Relaxed crystal structures

AgMg2AlTe4 (I-4), relaxed in r2SCAN+rVV10:
{"group": "I-4", "cell": {"a": 6.33, "c": 12.703}, "sites": [["Ag", "2a", 0, 0, 0], ["Mg", "2b", 0, 0, 0.5], ["Al", "2c", 0, 0.5, 0.25], ["Mg", "2d", 0, 0.5, 0.75], ["Te", "8g", 0.2386, 0.2622, 0.1291]]}
